Relaxed structures from a DFT study of the Frank partial of interstitial type in ZnSe (F-43m)

They can include metastable forms and reference structures, such as a clean host or a free molecule. Learned potentials proposed many of the starting structures, and made any amorphous part.

A clean dipole's atoms and cell (156 Se and 156 Zn atoms), relaxed in r2SCAN:
312
Lattice="20.8103 -21.1977 -0.186 21.0425 21.1977 -0.1597 0 0 8.0139" pbc="T T T"
Zn 36.244 2.027 -0.292
Se 21.85 -16.675 -0.166
Zn 24.175 -15.923 -0.151
Se 24.231 -13.498 -0.166
Zn 26.624 -12.945 -0.165
Se 26.626 -10.492 -0.19
Zn 29.023 -9.969 -0.223
Zn 21.967 -9.39 -0.183
Se 28.987 -7.487 -0.211
Zn 31.369 -6.947 -0.208
Zn 24.382 -6.235 -0.19
Se 24.446 -3.764 -0.178
Zn 26.825 -3.051 -0.172
Zn 22.18 0.384 -0.165
Se 22.224 2.849 -0.16
Se 29.307 2.889 -0.214
Zn 24.577 3.649 -0.176
Se 24.6 6.121 -0.195
Zn 19.88 6.937 -0.158
Zn 21.751 -19.11 -0.14
Se 31.349 -4.458 -0.141
Se 26.872 -0.534 -0.11
Se 15.117 3.018 -0.113
Zn 17.481 3.748 -0.137
Se 17.519 6.216 -0.131
Se 10.498 6.835 -0.051
Zn 12.877 7.407 -0.09
Se 12.842 9.88 -0.075
Zn 15.232 10.427 -0.117
Se 15.221 12.871 -0.117
Se 19.911 19.131 -0.148
Zn 3.222 -1.21 0.024
Zn 29.21 0.285 -0.04
Zn 10.53 4.338 -0.015
Se 5.488 -2.013 0.054
Se 3.18 1.211 0.12
Se 8.078 4.075 0.089
Zn 7.711 1.71 0.398
Zn 32.881 1.72 0.47
Se 9.643 0.233 0.806
Zn 9.171 -3.862 1.576
Se 37.351 -2.008 1.641
Zn 35.097 -1.163 1.585
Se 35.031 1.227 1.632
Zn 34.808 5.061 1.645
Se 34.898 -5.016 1.689
Zn 37.27 -4.431 1.659
Zn 39.533 2.104 1.679
Se 32.627 3.871 1.651
Zn 30.238 7.561 1.717
Se 30.349 10.029 1.717
Zn 28.008 13.758 1.719
Se 18.443 -16.657 1.83
Zn 20.737 -15.837 1.839
Se 27.758 -13.831 1.839
Se 13.81 -13.7 1.827
Se 20.758 -13.4 1.832
Zn 16.075 -12.698 1.825
Zn 23.097 -12.659 1.836
Se 30.142 -10.923 1.774
Se 16.118 -10.239 1.817
Se 23.128 -10.217 1.82
Zn 11.49 -9.945 1.829
Zn 25.507 -9.579 1.813
Zn 18.435 -9.367 1.818
Se 32.488 -7.907 1.778
Se 11.6 -7.471 1.801
Se 25.533 -7.111 1.81
Se 18.482 -6.908 1.807
Zn 27.917 -6.478 1.795
Zn 13.784 -6.238 1.797
Zn 20.832 -6.122 1.813
Se 27.967 -3.97 1.823
Se 13.832 -3.719 1.76
Se 20.898 -3.663 1.814
Zn 23.269 -2.919 1.824
Zn 16.171 -2.815 1.793
Se 23.347 -0.449 1.847
Se 16.306 -0.338 1.793
Zn 18.649 0.447 1.825
Se 25.766 2.824 1.828
Zn 21.031 3.665 1.845
Zn 28.096 3.707 1.788
Se 21.065 6.125 1.842
Se 28.105 6.236 1.766
Zn 23.409 6.922 1.811
Se 23.431 9.382 1.806
Zn 18.737 10.217 1.847
Zn 25.743 10.262 1.766
Se 18.737 12.659 1.845
Se 25.76 12.723 1.77
Zn 21.069 13.416 1.816
Se 21.037 15.855 1.823
Zn 23.331 16.68 1.8
Se 20.727 -19.974 1.873
Se 6.977 -5.001 1.903
Zn 30.353 -3.302 1.874
Se 30.483 -0.719 1.948
Zn 25.695 0.339 1.873
Zn 11.763 0.766 1.868
Se 18.668 2.913 1.861
Zn 13.986 3.966 1.904
Se 13.993 6.451 1.908
Zn 16.367 7.087 1.877
Se 16.373 9.544 1.881
Zn 11.718 10.818 1.938
Zn 14.087 13.751 1.889
Zn 20.977 19.985 1.854
Se 2.188 -2.078 2.03
Se 11.613 3.305 1.971
Se 4.497 4.455 2.042
Zn 9.37 7.794 1.958
Zn 6.508 -1.168 2.059
Zn 4.228 2.057 2.13
Zn 6.916 4.925 2.087
Se 8.88 -1.537 2.174
Se 6.453 1.202 2.36
Se 10.491 -4.333 3.649
Se 33.912 -1.746 3.621
Zn 38.454 -1.188 3.638
Se 38.433 1.239 3.644
Zn 36.162 2.058 3.614
Se 36.058 4.465 3.648
Zn 33.781 -4.149 3.71
Zn 31.35 4.328 3.69
Se 31.456 6.856 3.681
Zn 33.626 8.108 3.675
Zn 29.143 10.693 3.72
Se 21.855 -16.673 3.846
Zn 17.291 -15.854 3.825
Se 24.233 -13.497 3.841
Se 17.281 -13.421 3.829
Zn 26.625 -12.943 3.841
Zn 19.596 -12.596 3.832
Se 12.693 -10.618 3.828
Se 26.627 -10.49 3.815
Se 19.62 -10.151 3.822
Zn 29.024 -9.967 3.78
Zn 14.92 -9.495 3.82
Zn 21.966 -9.391 3.822
Se 28.989 -7.485 3.792
Se 14.98 -7.009 3.802
Se 22.009 -6.939 3.815
Zn 31.37 -6.938 3.785
Zn 10.394 -6.809 3.805
Zn 24.381 -6.237 3.813
Zn 17.298 -6.11 3.81
Se 31.352 -4.448 3.838
Se 24.444 -3.766 3.824
Se 17.354 -3.64 3.799
Zn 26.821 -3.057 3.825
Zn 12.648 -2.905 3.758
Zn 19.715 -2.845 3.818
Se 19.82 -0.382 3.832
Se 12.839 -0.323 3.786
Zn 32.184 0.046 3.813
Zn 15.145 0.513 3.791
Se 22.223 2.849 3.848
Se 29.296 2.867 3.797
Zn 24.576 3.65 3.831
Se 24.597 6.122 3.814
Zn 19.881 6.937 3.849
Zn 26.909 7.022 3.771
Se 19.901 9.39 3.847
Se 26.944 9.512 3.767
Zn 22.24 10.164 3.814
Se 22.236 12.611 3.815
Zn 24.544 13.444 3.78
Se 17.589 15.924 3.841
Se 24.488 15.88 3.796
Zn 19.903 16.695 3.827
Se 19.898 19.137 3.848
Zn 21.765 -19.108 3.883
Zn 24.178 -15.921 3.857
Se 8.202 -8.045 3.882
Zn 5.71 -4.415 3.928
Se 26.882 -0.543 3.868
Zn 29.224 0.259 3.882
Zn 22.177 0.384 3.851
Se 15.117 3.019 3.894
Zn 17.481 3.749 3.869
Se 17.52 6.216 3.876
Zn 12.877 7.406 3.918
Se 12.842 9.879 3.935
Zn 15.232 10.425 3.888
Se 15.222 12.869 3.885
Zn 17.591 13.493 3.85
Zn 3.227 -1.212 4.036
Zn 10.529 4.338 3.992
Se 10.497 6.835 3.956
Se 5.493 -2.015 4.064
Se 3.189 1.21 4.135
Se 8.078 4.074 4.095
Zn 7.713 1.708 4.402
Se 9.645 0.23 4.808
Zn 32.853 1.679 5.418
Zn 9.172 -3.86 5.587
Zn 35.179 -1.154 5.602
Se 34.918 -5.034 5.693
Zn 37.289 -4.44 5.667
Se 37.408 -2.022 5.655
Se 35.251 1.249 5.675
Zn 39.477 2.093 5.659
Se 32.647 4.044 5.717
Zn 34.882 5.09 5.678
Zn 30.252 7.539 5.679
Se 30.354 10.015 5.708
Zn 28.007 13.761 5.732
Se 18.424 -16.665 5.83
Zn 20.721 -15.845 5.844
Se 27.759 -13.828 5.846
Se 13.826 -13.678 5.841
Se 20.748 -13.409 5.838
Zn 16.088 -12.683 5.834
Zn 23.087 -12.671 5.843
Se 30.141 -10.918 5.781
Se 16.124 -10.228 5.825
Se 23.114 -10.231 5.827
Zn 11.489 -9.947 5.827
Zn 25.492 -9.603 5.82
Zn 18.441 -9.361 5.825
Se 32.484 -7.897 5.783
Se 11.6 -7.473 5.805
Se 25.501 -7.142 5.817
Se 18.487 -6.903 5.814
Zn 27.88 -6.534 5.802
Zn 13.784 -6.24 5.802
Zn 20.838 -6.118 5.82
Se 27.89 -4.047 5.829
Se 13.831 -3.72 5.766
Se 20.905 -3.659 5.822
Zn 23.277 -2.915 5.831
Zn 16.169 -2.815 5.799
Se 16.303 -0.338 5.8
Zn 18.645 0.448 5.833
Se 25.768 2.822 5.833
Zn 28.094 3.707 5.796
Se 21.064 6.126 5.85
Se 28.108 6.233 5.769
Zn 23.408 6.922 5.821
Se 23.43 9.382 5.814
Zn 25.742 10.262 5.775
Se 25.759 12.723 5.779
Zn 21.068 13.417 5.821
Se 21.032 15.857 5.827
Zn 23.327 16.682 5.806
Se 20.69 -19.971 5.869
Se 6.978 -5 5.914
Zn 30.281 -3.491 5.881
Se 23.368 -0.446 5.851
Zn 25.728 0.338 5.875
Zn 11.761 0.768 5.876
Se 18.667 2.913 5.868
Zn 21.03 3.666 5.853
Zn 13.987 3.966 5.911
Se 13.994 6.451 5.915
Zn 16.368 7.089 5.884
Se 16.372 9.546 5.888
Zn 18.736 10.218 5.854
Zn 11.716 10.826 5.944
Se 18.736 12.661 5.852
Zn 14.088 13.736 5.894
Zn 20.962 19.988 5.856
Se 2.176 -2.076 6.034
Se 30.143 -0.959 5.973
Se 11.613 3.306 5.979
Se 4.501 4.458 6.05
Zn 9.371 7.798 5.965
Zn 6.513 -1.17 6.067
Zn 4.238 2.06 6.14
Zn 6.919 4.927 6.094
Se 8.885 -1.535 6.184
Se 6.46 1.201 6.368
Zn 32.139 -0.098 7.102
Se 33.893 -1.77 7.578
Se 10.494 -4.337 7.657
Zn 33.773 -4.173 7.685
Zn 38.469 -1.197 7.67
Se 38.496 1.228 7.695
Se 36.083 4.443 7.685
Zn 31.319 4.479 7.726
Se 31.43 6.946 7.709
Zn 33.632 8.133 7.683
Zn 29.154 10.676 7.72
Zn 17.302 -15.853 7.842
Se 17.285 -13.421 7.838
Zn 19.598 -12.595 7.842
Se 12.69 -10.601 7.835
Se 19.621 -10.15 7.83
Zn 14.921 -9.489 7.828
Se 14.98 -7.005 7.809
Se 22.011 -6.938 7.825
Zn 10.396 -6.814 7.811
Zn 17.298 -6.109 7.816
Se 17.354 -3.639 7.805
Zn 12.649 -2.907 7.765
Zn 19.715 -2.844 7.823
Se 19.822 -0.381 7.836
Se 12.838 -0.324 7.793
Zn 15.145 0.513 7.799
Zn 26.915 7.022 7.776
Se 26.947 9.511 7.773
Zn 22.239 10.165 7.821
Se 22.234 12.612 7.821
Zn 24.543 13.444 7.786
Se 24.486 15.88 7.801
Zn 19.907 16.69 7.838
Se 8.207 -8.057 7.886
Zn 5.706 -4.412 7.934
Se 19.9 9.39 7.854
Zn 17.591 13.493 7.86
Se 17.591 15.923 7.859

A clean dipole's atoms and cell (156 Se and 156 Zn atoms), relaxed in r2SCAN:
312
Lattice="20.9066 -21.2744 -0.1679 20.8059 21.2744 -0.2578 0 0 8.0139" pbc="T T T"
Se 38.444 1.204 -0.395
Zn 36.188 2.002 -0.368
Se 28.94 -7.394 -0.263
Zn 31.333 -6.901 -0.255
Se 29.152 2.902 -0.273
Se 24.394 6.136 -0.257
Se 24.365 15.962 -0.272
Se 21.912 -16.76 -0.159
Zn 24.196 -15.948 -0.162
Se 24.217 -13.517 -0.184
Zn 26.558 -12.842 -0.201
Zn 19.629 -12.667 -0.171
Se 26.577 -10.407 -0.229
Zn 21.95 -9.407 -0.203
Zn 24.33 -6.203 -0.23
Se 31.309 -4.416 -0.188
Se 24.379 -3.734 -0.224
Zn 26.75 -3.007 -0.222
Se 26.761 -0.496 -0.163
Zn 22.021 0.385 -0.218
Se 22.031 2.853 -0.223
Zn 24.389 3.663 -0.236
Se 19.814 19.193 -0.225
Zn 21.974 -19.204 -0.123
Zn 29.108 0.311 -0.095
Se 12.698 9.966 -0.146
Zn 5.819 -4.374 -0.031
Zn 3.474 -1.218 0.042
Zn 10.239 4.586 -0.047
Se 5.785 -1.944 0.088
Se 3.33 1.215 0.121
Se 7.871 4.181 0.052
Zn 7.797 1.748 0.375
Zn 32.804 1.696 0.413
Se 9.773 0.336 0.764
Zn 35.072 -1.174 1.499
Se 34.87 -5.013 1.628
Zn 37.247 -4.441 1.598
Se 37.331 -2.019 1.572
Se 34.971 1.213 1.555
Zn 39.495 2.072 1.599
Se 32.489 3.832 1.594
Zn 34.668 5.016 1.576
Se 30.088 -10.784 1.709
Se 32.457 -7.868 1.73
Zn 27.861 -6.409 1.749
Zn 9.238 -3.794 1.749
Zn 27.931 3.719 1.73
Se 27.901 6.243 1.703
Zn 23.202 6.939 1.747
Zn 30.044 7.54 1.651
Se 23.233 9.403 1.741
Se 30.135 10.002 1.654
Zn 25.544 10.299 1.702
Se 25.575 12.764 1.709
Zn 20.927 13.473 1.747
Zn 27.822 13.819 1.663
Zn 23.214 16.756 1.739
Se 18.541 -16.768 1.847
Zn 20.813 -15.913 1.849
Se 27.695 -13.722 1.784
Se 20.786 -13.474 1.832
Zn 16.124 -12.831 1.837
Zn 23.094 -12.676 1.823
Se 16.152 -10.379 1.822
Se 23.11 -10.232 1.799
Zn 25.459 -9.522 1.781
Zn 18.438 -9.446 1.81
Se 11.631 -7.635 1.839
Se 25.486 -7.063 1.771
Se 18.474 -6.986 1.788
Zn 13.83 -6.463 1.809
Zn 20.796 -6.143 1.782
Se 13.89 -3.989 1.763
Se 27.906 -3.912 1.774
Se 20.837 -3.681 1.771
Zn 30.299 -3.266 1.829
Zn 16.132 -2.922 1.777
Zn 23.188 -2.902 1.776
Se 16.134 -0.427 1.763
Se 23.218 -0.431 1.79
Zn 18.464 0.4 1.78
Zn 25.565 0.364 1.818
Se 25.593 2.847 1.769
Se 18.45 2.881 1.785
Zn 20.82 3.659 1.779
Zn 13.803 3.987 1.807
Se 20.855 6.125 1.776
Se 13.828 6.498 1.833
Zn 16.206 7.119 1.804
Zn 9.177 8.047 1.844
Se 16.22 9.581 1.81
Zn 18.583 10.258 1.777
Se 18.597 12.704 1.772
Zn 13.966 13.834 1.815
Se 20.918 15.917 1.752
Zn 20.917 20.042 1.767
Se 20.939 -20.067 1.887
Se 25.298 -16.775 1.852
Se 13.862 -13.828 1.854
Zn 11.527 -10.091 1.858
Se 30.395 -0.688 1.904
Se 11.37 3.578 1.916
Zn 11.592 10.937 1.87
Se 7.051 -5.011 1.958
Se 2.384 -2.072 2.045
Zn 6.73 5.128 2
Zn 4.347 2.081 2.145
Zn 6.732 -1.15 2.182
Se 9.135 -1.389 2.338
Se 6.597 1.26 2.387
Zn 11.021 1.164 2.691
Se 33.882 -1.746 3.536
Zn 36.115 2.03 3.535
Zn 33.748 -4.143 3.65
Zn 38.457 -1.212 3.565
Se 12.606 -0.637 3.639
Se 38.392 1.214 3.566
Zn 31.205 4.314 3.631
Se 35.928 4.429 3.574
Se 31.262 6.829 3.618
Zn 33.441 8.056 3.607
Zn 28.966 -9.874 3.73
Se 28.942 -7.407 3.742
Zn 31.332 -6.896 3.738
Zn 12.616 -3.213 3.691
Zn 32.131 0.037 3.731
Se 29.142 2.879 3.74
Zn 10.276 4.819 3.74
Se 24.39 6.137 3.749
Zn 26.705 7.036 3.707
Se 26.73 9.525 3.703
Zn 22.055 10.197 3.749
Zn 28.934 10.69 3.657
Se 22.073 12.649 3.748
Zn 24.378 13.504 3.719
Se 24.355 15.947 3.739
Zn 17.389 -15.966 3.84
Se 17.336 -13.538 3.839
Se 24.226 -13.517 3.829
Zn 26.579 -12.872 3.806
Zn 19.624 -12.667 3.831
Se 26.583 -10.429 3.778
Se 19.627 -10.222 3.813
Zn 14.955 -9.665 3.832
Zn 21.945 -9.406 3.799
Se 15.022 -7.2 3.811
Zn 10.423 -6.956 3.832
Se 21.977 -6.953 3.784
Zn 17.291 -6.204 3.796
Zn 24.325 -6.201 3.772
Se 10.474 -4.505 3.762
Se 31.311 -4.409 3.791
Se 17.331 -3.731 3.775
Se 24.373 -3.734 3.777
Zn 26.744 -3.011 3.774
Zn 19.653 -2.877 3.781
Se 26.768 -0.503 3.816
Se 19.685 -0.406 3.775
Zn 14.871 0.338 3.758
Zn 29.12 0.279 3.833
Zn 22.032 0.387 3.794
Se 14.878 2.922 3.785
Se 22.029 2.855 3.784
Zn 17.26 3.701 3.795
Zn 24.387 3.665 3.77
Se 17.309 6.19 3.808
Zn 19.675 6.94 3.784
Zn 12.76 7.522 3.836
Se 19.717 9.401 3.78
Zn 15.115 10.504 3.817
Se 15.099 12.946 3.813
Zn 17.469 13.56 3.778
Se 17.472 15.99 3.764
Zn 19.789 16.76 3.754
Se 19.817 19.204 3.764
Zn 21.958 -19.195 3.905
Se 21.919 -16.753 3.859
Zn 24.208 -15.945 3.867
Se 12.721 -10.756 3.864
Se 8.217 -8.13 3.922
Se 10.327 7.212 3.856
Se 12.723 9.996 3.868
Zn 5.814 -4.407 3.981
Se 7.885 4.408 4.022
Zn 3.41 -1.216 4.076
Se 3.298 1.215 4.139
Se 5.688 -1.995 4.163
Zn 7.788 2.044 4.367
Se 10.24 1.614 5.139
Zn 32.792 1.666 5.343
Zn 35.156 -1.164 5.518
Se 34.891 -5.029 5.632
Zn 37.266 -4.448 5.607
Se 37.392 -2.031 5.583
Se 35.194 1.236 5.596
Zn 39.432 2.063 5.586
Zn 34.75 5.046 5.605
Zn 30.058 7.524 5.618
Se 30.139 9.996 5.647
Se 30.09 -10.795 5.735
Se 32.452 -7.856 5.735
Zn 27.822 -6.468 5.749
Se 13.838 -3.946 5.719
Se 9.241 -1.528 5.692
Se 16.159 -0.435 5.722
Zn 27.927 3.721 5.736
Se 32.512 4.017 5.653
Se 27.905 6.243 5.706
Se 23.234 9.402 5.749
Zn 25.544 10.295 5.712
Se 25.574 12.758 5.718
Zn 27.821 13.803 5.681
Zn 23.202 16.753 5.747
Se 18.515 -16.774 5.848
Se 27.7 -13.723 5.826
Se 20.774 -13.481 5.837
Zn 16.142 -12.818 5.848
Zn 23.081 -12.683 5.826
Se 16.165 -10.373 5.835
Se 23.093 -10.243 5.803
Zn 25.442 -9.547 5.778
Zn 18.449 -9.44 5.82
Se 25.452 -7.095 5.773
Se 18.483 -6.981 5.802
Zn 13.81 -6.428 5.793
Zn 20.805 -6.141 5.792
Se 27.826 -3.992 5.777
Zn 9.27 -3.912 5.804
Se 20.848 -3.678 5.785
Zn 30.223 -3.46 5.834
Zn 16.105 -2.933 5.761
Zn 23.2 -2.898 5.786
Zn 11.503 -0.547 5.844
Se 23.236 -0.427 5.799
Zn 18.482 0.406 5.768
Zn 25.596 0.364 5.823
Se 25.594 2.846 5.773
Se 18.453 2.884 5.801
Se 11.269 3.744 5.765
Zn 20.823 3.661 5.789
Zn 13.863 3.903 5.799
Se 20.859 6.125 5.783
Se 13.768 6.431 5.841
Zn 23.204 6.939 5.757
Zn 16.171 7.084 5.815
Se 16.199 9.553 5.819
Zn 18.566 10.243 5.786
Se 18.587 12.693 5.781
Zn 20.918 13.467 5.754
Zn 13.966 13.821 5.821
Se 20.907 15.912 5.757
Zn 20.882 20.046 5.784
Se 20.894 -20.064 5.895
Zn 20.789 -15.92 5.853
Se 13.885 -13.807 5.866
Zn 11.519 -10.065 5.863
Se 11.608 -7.602 5.854
Se 30.049 -0.93 5.928
Zn 9.186 8.026 5.908
Zn 11.588 10.948 5.876
Se 7.052 -5.036 5.973
Se 4.425 4.485 6.033
Se 2.346 -2.075 6.077
Zn 6.916 -1.135 6.102
Zn 4.38 2.057 6.132
Zn 6.768 5.127 6.079
Se 6.644 1.241 6.296
Zn 32.08 -0.106 7.02
Se 33.86 -1.768 7.491
Zn 33.741 -4.165 7.625
Zn 38.461 -1.219 7.602
Se 35.95 4.41 7.615
Se 31.239 6.911 7.644
Zn 33.448 8.075 7.609
Zn 28.96 -9.854 7.734
Zn 14.924 0.265 7.721
Zn 31.182 4.449 7.668
Zn 26.711 7.037 7.714
Se 26.736 9.525 7.711
Zn 28.947 10.677 7.66
Zn 24.384 13.515 7.724
Se 19.631 -10.222 7.824
Zn 14.954 -9.645 7.833
Se 15.01 -7.177 7.8
Se 21.981 -6.954 7.796
Zn 17.283 -6.193 7.8
Se 10.517 -4.456 7.828
Se 17.31 -3.718 7.774
Zn 12.729 -3.182 7.775
Zn 19.639 -2.873 7.781
Se 12.748 -0.749 7.842
Se 19.666 -0.402 7.785
Se 14.851 2.906 7.818
Zn 17.225 3.695 7.802
Se 17.31 6.187 7.811
Zn 19.674 6.939 7.787
Se 19.72 9.401 7.785
Zn 22.056 10.202 7.754
Zn 15.094 10.488 7.826
Se 22.077 12.656 7.753
Se 15.088 12.933 7.823
Zn 17.46 13.551 7.787
Se 17.469 15.982 7.781
Zn 19.787 16.75 7.766
Zn 17.4 -15.966 7.862
Se 17.341 -13.54 7.852
Se 12.724 -10.744 7.86
Se 8.23 -8.136 7.934
Zn 10.421 -6.917 7.873
Se 10.317 7.042 7.884
Zn 12.727 7.492 7.861
